Relaxed structures: amorphous Al68Y22Si10 oxide

A learned potential made each cell by melting and quenching, and DFT then relaxed it at 0 K.

A cell of the glass, with its volume free (Al27O62Si4Y9), relaxed in r2SCAN+rVV10:
102
Lattice="10.7438 0 0 0 10.7438 0 0 0 10.7438" pbc="T T T"
Al 5.048 8.256 0.172
O 3.982 9.714 0.159
O 9.563 7.866 0.411
O 0.819 3.038 0.635
Y 8.016 4.229 0.695
Al 10.254 9.574 0.781
Al 2.24 9.918 0.83
O 6.593 8.246 1.045
O 3.875 1.879 1.125
Al 7.395 9.782 1.051
Al 1.958 4.196 1.29
Al 10.214 6.554 1.404
O 4.28 7.219 1.416
O 6.192 0.172 1.641
O 1.087 5.721 1.827
O 0.73 10.474 1.77
O 8.862 9.743 1.987
O 6.565 4.569 2.256
O 8.94 5.727 2.378
O 2.766 9.463 2.517
Al 3.39 2.161 2.732
Y 6.263 6.716 2.668
Al 3.592 8.002 2.821
O 2.545 3.702 2.852
O 0.039 7.606 2.904
O 7.476 2.003 3.121
Al 6.081 0.882 3.198
Si 1.077 6.428 3.335
Al 1.498 10.42 3.351
O 2.148 1.251 3.632
O 9.754 3.233 3.589
O 4.855 2.071 3.729
Al 9.479 4.947 3.83
O 2.578 6.843 3.794
O 4.899 8.177 3.89
Si 8.813 1.973 4.036
O 9.686 0.672 4.168
Y 6.168 3.749 4.28
O 0.387 5.339 4.323
Y 9.328 9.234 4.258
O 5.186 5.598 4.37
O 7.353 7.861 4.462
O 5.992 10.631 4.615
Y 1.223 3.037 4.667
O 0.808 9.509 4.705
Al 5.956 8.928 5.045
Al 3.682 6.106 5.113
O 8.299 5.075 5.174
O 8.082 2.349 5.51
O 2.803 4.586 5.471
Al 8.023 6.803 5.721
O 9.638 7.447 5.772
O 2.66 2.187 6.233
O 2.836 10.037 6.236
O 8.133 9.969 6.197
Si 1.257 9.885 6.261
Y 4.444 0.622 6.354
O 10.381 3.197 6.433
O 4.948 3.332 6.529
O 3.657 6.995 6.525
O 0.504 0.514 6.581
Al 7.954 0.909 6.583
Si 3.32 3.591 6.643
Al 8.917 4.193 6.738
O 5.443 9.063 6.737
O 7.049 6.877 7.145
O 6.469 1.302 7.39
Al 10.318 7.184 7.398
O 0.695 8.772 7.351
Al 10.603 1.784 7.474
O 7.331 4.137 7.643
O 9.687 5.448 7.703
Al 4.464 7.81 7.79
Al 6.066 2.93 7.869
O 8.987 1.227 8.017
O 2.84 4.108 8.092
Y 7.286 9.062 8.12
Al 6.665 5.709 8.398
O 9.134 7.936 8.544
O 4.395 0.677 8.608
O 3.076 8.7 8.641
O 4.935 5.862 8.65
O 0.855 6.679 8.655
O 0.495 2.392 8.935
Al 1.427 8.262 8.966
Y 0.809 4.566 9.227
O 5.551 8.236 9.226
Al 3.356 10.3 9.316
O 5.264 3.306 9.396
Al 4.001 4.568 9.366
Al 8.584 0.993 9.756
Al 9.083 6.747 9.819
O 7.533 5.858 9.924
O 7.489 10.356 10.056
O 2.075 0.411 10.208
O 10.064 0.408 10.503
Al 0.749 1.541 10.464
O 7.698 2.322 10.454
Y 5.413 1.341 10.576
O 2.766 4.766 10.583
O 1.134 8.812 10.632
O 9.965 5.416 10.68

A cell of the glass, with its volume free (Al27O62Si4Y9), relaxed in r2SCAN+rVV10:
102
Lattice="10.7868 0 0 0 10.7868 0 0 0 10.7868" pbc="T T T"
Al 3.692 9.281 0.055
O 0.84 2.986 0.286
Al 8.349 8.888 0.334
Al 6.317 2.371 0.432
O 7.407 0.951 0.573
O 6.708 9.146 0.67
Y 0.406 9.587 0.896
O 2.468 10.115 0.945
O 10.364 0.827 1.114
O 5.023 1.349 1.177
Al 8.734 3.936 1.297
O 9.311 5.605 1.292
Al 5.723 7.618 1.342
O 6.914 3.777 1.398
O 4.156 6.342 1.384
Al 6.125 10.679 1.417
O 4.571 9.013 1.591
O 2.765 4.017 1.671
Al 0.301 2.267 1.848
O 9.077 8.856 2
Si 3.561 5.227 2.396
O 6.663 6.595 2.385
O 9.697 3.11 2.519
Al 3.016 9.48 2.622
Al 6.418 4.857 2.784
O 1.259 9.072 2.87
Y 3.777 2.087 3.034
O 6.732 10.422 3.028
O 1.412 1.726 3.07
O 4.768 4.468 3.155
Y 8.805 6.664 3.353
O 2.564 5.838 3.514
Al 8.219 9.627 3.468
O 3.819 10.75 3.51
O 3.655 8.193 3.823
O 7.754 4.771 3.885
O 5.67 2.16 3.989
O 10.37 5.449 4.428
O 7.434 8.38 4.513
Al 0.711 8.958 4.514
Si 2.982 6.949 4.609
Y 5.327 9.497 4.557
O 9.195 10.413 4.675
Al 1.287 1.278 4.774
Y 9.396 3.622 4.766
O 10.088 7.969 4.762
O 2.781 2.073 5.263
O 1.6 7.532 5.28
O 1.404 10.37 5.309
Si 6.266 1.872 5.411
O 10.574 1.821 5.535
O 7.869 2.072 5.462
Al 0.13 6.451 5.749
O 3.944 6.447 5.78
O 6.028 0.313 5.914
Al 9.107 0.884 5.881
Y 8.742 8.69 6.42
O 5.426 2.785 6.536
Al 3.682 2.333 6.685
O 1.04 5.313 6.839
O 9.448 6.624 6.828
O 4.338 9.028 6.845
Al 3.843 7.358 7.265
O 8.612 0.072 7.392
O 9.04 3.687 7.355
O 10.676 9.344 7.444
Y 2.072 9.893 7.381
O 3.185 3.797 7.567
O 3.744 0.965 7.809
Al 8.844 5.35 7.807
O 2.214 7.754 7.923
Y 5.87 10.258 7.903
Si 1.712 4.416 7.95
O 7.013 8.459 7.99
Y 5.393 4.256 8.313
O 0.815 3.122 8.441
O 7.197 5.584 8.364
O 4.581 6.34 8.451
Al 10.039 10.542 8.567
Al 9.772 3.303 8.954
Al 6.946 7.142 9.138
O 1.108 0.001 9.246
O 9.984 1.49 9.195
O 9.831 5.138 9.291
O 1.905 5.253 9.425
Al 1.698 7.078 9.448
O 5.699 2.279 9.52
Al 4.204 1.278 9.561
Al 1.078 1.751 9.694
O 4.582 10.329 9.776
O 2.812 2.136 10.065
O 8.433 7.424 10.15
O 4.207 4.473 10.242
O 9.256 10.071 10.173
Al 4.266 6.249 10.276
O 3.124 7.7 10.31
O 5.837 7.005 10.476
O 0.346 7.478 10.495
O 8.805 3.016 10.558
Al 9.766 6.335 10.557
Al 2.562 3.793 10.721
Al 9.049 1.153 10.753

A cell of the glass, with its volume free (Al26O59Si4Y8), relaxed in r2SCAN+rVV10:
97
Lattice="10.5506 0 0 0 10.5506 0 0 0 10.5506" pbc="T T T"
O 1.617 5.351 0.019
O 5.868 1.531 0.069
O 9.77 6.612 0.102
O 4.309 4.069 0.439
Al 4.313 2.236 0.49
O 7.483 3.406 0.673
O 7.484 7.616 0.8
O 2.183 8.501 0.852
O 0.97 0.706 1.034
Y 6.806 5.343 1.082
Al 7.193 1.766 1.203
O 1.887 3.057 1.381
Si 1.356 4.583 1.414
O 4.887 6.677 1.426
Al 10.046 10.277 1.464
O 8.617 0.777 1.593
Al 9.053 7.268 1.572
O 10.401 4.667 1.885
Al 4.087 5.155 1.915
O 10.146 8.566 1.938
O 3.834 1.398 1.987
O 4.889 9.344 1.988
Al 2.068 1.548 2.185
O 2.428 5.385 2.391
O 8.376 6.03 2.741
O 6.559 1.219 2.76
O 5.459 4.469 2.806
Y 1.748 7.722 2.841
Al 5.132 7.827 2.844
Al 5.022 0.335 2.857
O 10.074 0.21 3.429
Al 8.338 0.877 3.446
Al 10.059 5.045 3.548
O 3.801 7.202 3.845
O 6.598 7.829 3.812
O 1.86 1.207 3.88
O 0.287 6.574 3.875
O 0.325 3.629 4.321
Si 0.807 0.053 4.427
Al 7.716 6.308 4.424
O 4.642 0.043 4.502
O 8.496 2.294 4.506
Al 5.462 4.087 4.549
O 1.278 9.082 4.48
O 3.729 4.367 4.947
O 7.688 10.525 4.881
O 9.003 5.096 5.078
O 5.849 2.514 5.245
O 6.392 5.424 5.24
Al 3.583 6.132 5.216
Al 7.176 8.877 5.164
Y 1.964 3.005 5.548
Al 9.468 3.409 5.52
O 8.377 7.588 5.526
Al 4.831 1.136 5.79
Al 7.382 1.6 5.825
Y 0.017 7.16 5.946
O 0.621 0.568 5.972
O 2.031 6.308 6.084
O 6.243 8.72 6.611
O 3.374 1.573 6.682
O 4.398 6.524 6.743
O 0.181 3.32 6.855
O 6.155 0.79 7.024
O 8.291 2.665 6.965
Y 6.452 6.597 7.291
O 0.702 8.723 7.433
Si 0.411 10.299 7.378
Al 2.901 6.537 7.625
O 9.332 10.414 7.584
Al 5.92 9.748 7.99
Al 9.685 2.94 8.247
O 2.914 4.842 8.324
O 0.347 6.003 8.276
Al 3.856 1.357 8.373
O 8.272 7.208 8.542
O 1.124 0.513 8.606
O 4.813 2.858 8.55
O 4.406 10.284 8.732
O 8.752 4.354 8.837
Y 6.951 2.974 8.995
Al 1.296 4.67 9.018
O 2.826 7.587 8.968
Si 8.86 0.061 9.121
O 5.998 5.153 9.14
Al 9.324 5.943 9.108
O 5.783 8.075 9.055
Al 4.396 4.424 9.199
O 7.376 9.933 9.202
O 8.86 1.661 9.348
O 0.602 3.078 9.365
Al 7.393 8.183 9.724
Y 0.85 7.975 9.807
O 3.034 1.713 9.922
Al 1.287 1.575 10.015
O 9.75 9.766 10.189
Y 4.112 8.674 10.403

A cell of the glass, with its volume free (Al27O62Si4Y9), relaxed in r2SCAN+rVV10:
102
Lattice="10.7914 0 0 0 10.7914 0 0 0 10.7914" pbc="T T T"
O 6.305 7.108 0.006
O 10.344 8.315 0.047
Y 0.644 3.076 0.093
O 2.829 3.686 0.11
O 10.097 4.905 0.104
Al 2.432 8.134 0.316
O 7.456 4.391 0.602
Al 8.873 9.001 0.648
O 2.176 9.848 0.715
O 9.401 10.689 0.714
O 1.413 6.728 0.777
O 3.986 7.86 0.939
Si 8.588 1.276 1.014
O 9.547 2.52 1.221
O 5.233 2.781 1.154
Si 5.538 7.866 1.175
Y 5.399 0.537 1.29
O 6.236 9.33 1.53
Al 3.708 3.637 1.63
O 1.276 1.66 1.733
Al 6.254 4.088 1.796
Al 2.062 0.092 2.078
O 0.966 4.395 2.195
O 4.756 5.005 2.161
O 8.508 8.308 2.247
O 7.531 1.244 2.286
Y 9.321 4.361 2.359
Al 1.41 6.102 2.442
O 3.697 0.484 2.71
O 5.765 7.387 2.79
Al 1.189 2.849 3.19
O 3.047 3.075 3.167
O 7.14 3.812 3.236
Al 6.984 8.756 3.216
O 1.19 9.908 3.215
O 0.12 6.972 3.369
Al 4.621 6.166 3.506
O 2.856 6.544 3.465
Al 9.199 7.365 3.626
O 9.514 0.53 3.731
Si 7.962 0.843 3.846
O 8.541 5.781 3.812
O 10.434 3.318 4.033
O 6.874 10.381 3.964
Al 3.314 1.543 4.083
Al 0.294 0.149 4.328
O 1.547 1.448 4.404
Al 7.234 4.877 4.621
O 7.907 8.099 4.647
Y 1.671 8.248 4.626
O 5.657 5.735 4.921
O 7.569 1.719 5.129
O 4.453 1.582 5.389
O 3.285 9.386 5.399
O 0.039 9.655 5.476
Al 10.011 3.502 5.712
O 8.326 4.134 5.903
O 5.738 8.778 5.989
Y 6.213 0.26 6.079
O 2.947 3.914 6.072
Al 7.412 8.14 6.39
Al 4.285 2.919 6.495
O 0.12 4.868 6.489
O 1.257 7.303 6.577
Si 4.24 9.013 6.617
O 10.451 2.148 6.731
O 5.816 3.759 6.709
O 9.255 7.559 6.738
Al 9.746 9.29 6.744
O 8.015 9.814 6.861
Al 7.441 3.154 7.085
Al 1.713 4.45 7.144
Al 10.565 6.499 7.136
Y 5.089 5.812 7.408
O 3.796 7.674 7.417
O 4.484 10.347 7.564
O 6.978 1.559 7.785
O 6.767 7.198 7.817
Al 0.661 1.785 8.106
Al 2.143 7.197 8.142
O 4.003 2.433 8.217
O 2.796 5.472 8.185
O 10.245 9.963 8.222
O 1.954 0.626 8.54
O 1.499 3.353 8.568
Al 3.693 0.69 8.67
O 7.89 3.827 8.708
O 0.466 6.428 8.752
Y 8.444 0.249 8.867
Al 3.261 3.994 9.216
O 4.935 4.623 9.276
O 2.127 8.392 9.409
O 10.444 1.515 9.54
Al 7.354 7.537 9.46
Y 5.988 2.739 9.62
O 8.738 6.497 9.672
O 7.86 9.149 9.945
Al 8.474 4.809 10.039
Y 0.656 10.147 9.952
O 4.677 0.769 10.107
Al 10.589 6.629 10.367
O 7.47 1.351 10.62

A cell of the glass, with its volume free (Al26O59Si4Y8), relaxed in r2SCAN+rVV10:
97
Lattice="10.5353 0 0 0 10.5353 0 0 0 10.5353" pbc="T T T"
Al 0.945 4.749 0.144
Al 6.521 4.963 0.137
Al 5.023 7.66 0.058
O 3.63 8.75 0.206
O 10.471 3.506 0.731
O 6.136 9.05 0.706
O 9.409 9.542 0.682
O 4.217 0.943 0.828
Al 7.83 8.661 0.793
O 7.415 3.806 1.047
O 5.923 6.395 1.109
Y 1.529 8.364 1.139
O 1.371 5.976 1.271
Al 9.436 0.677 1.519
O 6.784 1.304 1.571
O 0.621 1.005 1.716
Si 7.332 2.714 2.212
Al 10.094 3.515 2.415
O 3.16 7.241 2.393
O 7.888 7.872 2.399
O 8.846 2.265 2.611
Al 2.512 5.663 2.613
Y 5.147 0.27 2.726
O 3.74 4.498 2.652
Al 6.319 7.121 2.738
O 9.495 5.056 2.797
O 0.139 8 2.793
O 2.911 9.852 2.897
O 8.967 10.326 3.053
O 5.354 8.547 3.336
O 6.349 3.072 3.438
Al 10.377 6.343 3.447
Y 1.778 1.12 3.542
Al 9.133 8.557 3.536
O 0.839 3.112 3.571
Al 3.58 8.395 3.551
O 3.873 1.822 3.693
Al 4.576 3.424 3.672
O 1.419 5.713 4.088
O 6.272 6.37 4.35
Al 8.183 0.317 4.547
O 6.428 0.361 4.614
O 9.307 7.038 4.63
Al 1.098 4.185 4.934
O 3.455 8.166 5.241
O 8.471 9.229 5.178
O 4.99 4.136 5.263
Y 6.047 8.625 5.517
O 8.556 1.65 5.611
Si 5.965 5.395 5.631
O 0.625 0.906 5.682
O 2.387 3.467 5.842
O 10.252 3.951 5.984
Y 6.513 2.455 6.053
Al 10.108 2.219 6.212
Al 9.202 7.793 6.194
O 7.239 4.64 6.305
O 0.426 8.577 6.27
Al 2.195 8.248 6.392
O 5.151 6.362 6.698
O 4.452 1.973 6.824
O 5.115 9.89 6.946
O 7.532 7.832 6.983
Al 0.616 10.22 6.95
Si 3.157 2.977 7.14
O 2.361 9.854 7.181
Al 3.702 0.441 7.483
O 9.687 6.613 7.456
O 2.273 6.857 7.501
Y 8.95 4.432 7.873
Al 3.871 6.124 7.866
O 9.992 2.259 7.994
O 3.611 4.317 8.004
O 2.433 1.838 8.077
O 7.41 2.499 8.207
O 9.906 10.227 8.25
Al 0.648 6.676 8.372
Al 5.876 9.623 8.511
Al 7.316 7.136 8.564
Al 8.664 1.186 8.678
O 7.234 0.059 8.9
O 5.731 7.924 8.937
O 4.47 0.123 9.111
O 0.392 5.114 9.078
O 7.336 5.505 9.2
Al 9.748 9.008 9.546
O 0.616 7.966 9.573
O 4.03 6.179 9.669
O 8.318 7.973 9.735
Al 3.747 4.412 9.842
Y 0.877 1.885 10.04
Y 6.129 1.747 10.081
O 5.282 3.771 10.209
O 1.934 10.477 10.215
O 9.122 1.378 10.385
O 2.328 3.675 10.401
Si 3.505 10.358 10.455

A cell of the glass, with its volume free (Al27O62Si4Y9), relaxed in r2SCAN+rVV10:
102
Lattice="10.5708 0 0 0 10.5708 0 0 0 10.5708" pbc="T T T"
Al 7.429 2.19 0.02
O 4.293 10.115 0.008
Al 0.862 10.239 0.01
Al 4.298 3.47 0.104
O 1.82 1.184 0.247
Si 9.636 5.283 0.347
Al 8.651 10.435 0.257
O 6.056 3.251 0.376
O 0.497 4.572 0.622
O 9.675 6.863 0.607
Al 6.768 5.021 0.724
Al 6.219 8.189 0.691
O 8.788 1.55 1.03
O 8.441 4.459 1.031
O 10.161 9.545 1
O 4.483 7.811 1.127
O 7.633 9.185 1.113
O 7.097 6.777 1.267
O 3.13 3.195 1.413
O 2.055 9.406 1.371
Al 8.599 7.783 1.681
Al 2.229 1.772 1.896
Al 4.293 6.172 1.866
Al 1.54 4.29 2.059
O 2.679 5.653 2.135
O 5.595 5.001 2.195
O 0.761 2.63 2.259
Al 0.578 8.892 2.453
O 5.42 0.374 2.844
Y 3.734 9.38 2.908
O 9.63 8.023 3.035
O 2.825 1.052 3.343
Y 9.716 1.505 3.35
O 8.12 0.092 3.498
O 0.995 5.02 3.645
O 4.148 6.921 3.634
O 1.598 7.867 3.624
O 6.151 8.646 3.662
Si 6.621 10.224 3.709
O 0.535 10.253 3.655
Al 2.362 6.303 3.797
Al 5.834 4.606 3.892
O 6.57 3.116 4.407
O 9.161 3.448 4.408
Y 4.653 1.702 4.546
O 4.218 4.104 4.55
O 6.545 6.038 4.718
Al 10.28 4.711 4.77
Al 5.419 7.475 4.766
Al 1.805 0.339 4.901
O 3.305 9.762 4.936
Y 10.414 8.305 5.125
O 6.148 0.158 5.2
O 9.422 6.198 5.194
O 0.559 1.684 5.331
Al 7.891 3.123 5.581
O 2.708 5.874 5.673
Al 7.861 6.05 5.909
Si 3.855 4.705 6.032
O 2.917 1.443 6.158
O 0.589 4.289 6.25
O 8.891 9.385 6.318
O 1.102 9.869 6.304
O 8.279 1.639 6.428
O 4.884 7.905 6.36
Al 1.487 2.711 6.496
Al 6.762 0.804 6.665
O 5.585 2.095 6.828
O 7.918 4.492 6.794
O 5.095 5.157 6.881
Al 1.413 5.672 6.942
O 3.062 3.629 6.965
O 0.745 7.286 6.993
Y 3.096 9.058 7.006
O 7.515 7.297 7.116
Y 10.135 0.555 7.235
Al 4.007 2.017 7.542
Si 8.038 8.799 7.562
O 6.856 9.971 7.737
O 0.852 2.176 8.066
O 4.259 0.188 8.182
Y 5.549 6.748 8.234
Al 8.063 4.454 8.587
O 1.727 5.427 8.612
O 3.627 7.588 8.918
O 8.985 8.69 8.856
Y 0.127 7.324 9.132
O 8.375 2.864 9.234
O 9.561 5.234 9.239
O 2.019 9.723 9.305
Al 5.717 10.147 9.278
O 3.796 2.338 9.35
O 6.83 5.336 9.472
O 10.045 0.416 9.593
O 6.114 8.443 9.558
Al 3.196 0.623 9.674
Al 2.824 6.149 9.694
O 6.993 0.568 10.046
Y 10.517 2.577 9.998
O 4.142 5.261 10.469
Al 3.1 8.608 10.506
O 1.825 7.292 10.56
